Relaxed point defects in Sr2Ca2In2N (I41/amd)

Each is one defect in a periodic cell, named by the atoms that it adds and removes. Nearby atoms may have rearranged, and its site needn't be the most stable one. Unless it was free, the lattice is the bulk crystal's, which may come from another functional.

One interstitial H atom (Ca16HIn16N8Sr16), relaxed in r2SCAN with the lattice free:
57
Lattice="-2.6013 2.5949 14.2995 -7.7793 -2.5888 -14.2959 -2.5953 -7.7827 14.3002" pbc="T T T"
Ca -7.765 -3.849 -8.385
In -7.789 -1.287 -6.186
Sr -5.195 -1.293 -3.617
Sr -7.783 -3.887 -3.53
Ca -5.172 -3.898 -1.255
In -2.601 -1.273 -0.978
In -7.779 -6.479 -0.926
In -7.794 -1.29 -0.933
In -7.674 -3.888 0.952
Ca -10.413 -6.402 1.218
Ca -10.41 -1.37 1.222
Ca -5.163 -1.277 1.235
Sr -10.337 -9.075 3.55
Sr -7.788 -6.443 3.487
Sr -7.791 -1.335 3.493
N -10.395 -6.471 3.558
N -5.194 -6.488 3.584
N -10.396 -1.302 3.56
N -5.196 -1.291 3.581
Sr -2.608 -1.229 3.573
Sr -10.414 -3.886 3.669
Sr -5.157 -3.889 3.658
Ca -10.363 -6.514 5.912
Ca -5.223 -6.491 5.931
Ca -5.22 -1.282 5.926
In -7.801 -9.08 6.195
In -7.799 -3.893 6.205
In -2.591 -3.894 6.197
In -10.386 -3.884 8.081
In -5.193 -3.885 8.083
In -5.197 1.301 8.096
Ca -7.813 -6.496 8.382
Ca -7.792 -1.286 8.376
Ca -2.595 -1.307 8.375
N -7.793 -6.482 10.725
Sr -5.195 -6.486 10.75
N -2.601 -6.483 10.733
Sr -7.791 -3.89 10.658
Sr -2.597 -3.891 10.688
N -7.79 -1.294 10.719
N -2.594 -1.298 10.726
Sr -2.593 1.298 10.671
Sr -10.389 -6.477 10.802
Sr -5.186 -1.29 10.77
Ca -7.772 -6.475 13.07
Ca -2.626 -6.492 13.089
Ca -2.581 -1.291 13.075
In -5.198 -3.912 13.318
In -10.389 -6.483 15.234
In -5.291 -1.291 15.241
In -5.216 -6.485 15.261
H -3.27 -1.298 15.426
Ca -7.757 -3.906 15.538
Sr -7.852 -6.483 17.931
Sr -5.207 -3.96 17.877
In -5.195 -6.488 20.515
Ca -5.185 -3.884 22.679

One N vacancy (Ca16In16N7Sr16), relaxed in r2SCAN:
55
Lattice="10.3988 0 0 -5.1994 10.3988 0 -7.7991 23.3974 14.2465" pbc="T T T"
Ca -0.005 3.903 0.946
In -2.62 11.721 0.937
In -2.578 6.474 0.957
In 2.579 6.48 0.956
In 2.619 11.722 0.975
Ca 5.204 3.9 1.168
Ca 0.001 9.109 1.209
Ca 5.195 9.086 1.208
Sr -2.6 9.099 3.513
Sr 2.599 9.101 3.519
Sr -2.501 14.299 3.477
N -0.002 14.298 3.55
Sr 2.498 14.297 3.49
Sr 5.198 6.514 3.608
N -0.001 9.088 3.567
N 5.2 9.111 3.566
Sr -0.004 11.685 3.609
Sr -0.001 6.604 3.662
Sr 5.202 11.594 3.659
Ca -0.007 14.3 5.917
Ca -5.201 19.544 5.938
Ca 0.001 19.453 5.937
In -2.617 11.722 6.167
In 2.617 11.719 6.168
Ca -5.197 14.297 6.207
In -2.617 16.872 6.156
In 2.616 16.874 6.16
In -0.004 16.871 8.07
In -5.195 16.956 8.095
In 0 22.036 8.093
In -5.201 22.127 8.068
Ca -2.598 19.481 8.335
Ca 2.598 19.487 8.332
Ca -2.493 14.313 8.367
Ca 2.49 14.31 8.361
Sr -7.813 22.086 10.61
Sr -2.586 22.105 10.606
Sr -2.588 27.299 10.64
Sr -5.2 19.512 10.718
N -2.6 19.508 10.678
Sr 0.001 19.479 10.72
N 2.6 19.499 10.679
N -7.795 24.688 10.693
N -2.605 24.696 10.692
Sr -0.001 24.7 10.653
Sr -7.81 27.299 10.678
Sr -5.199 24.698 10.819
Ca -7.847 24.622 13.014
Ca -2.554 24.69 13.028
Ca -2.598 29.902 13.02
Ca -7.799 29.975 13.005
In -5.201 22.09 13.324
In -0.002 22.099 13.316
In -5.166 27.308 13.27
In -0.03 27.295 13.26
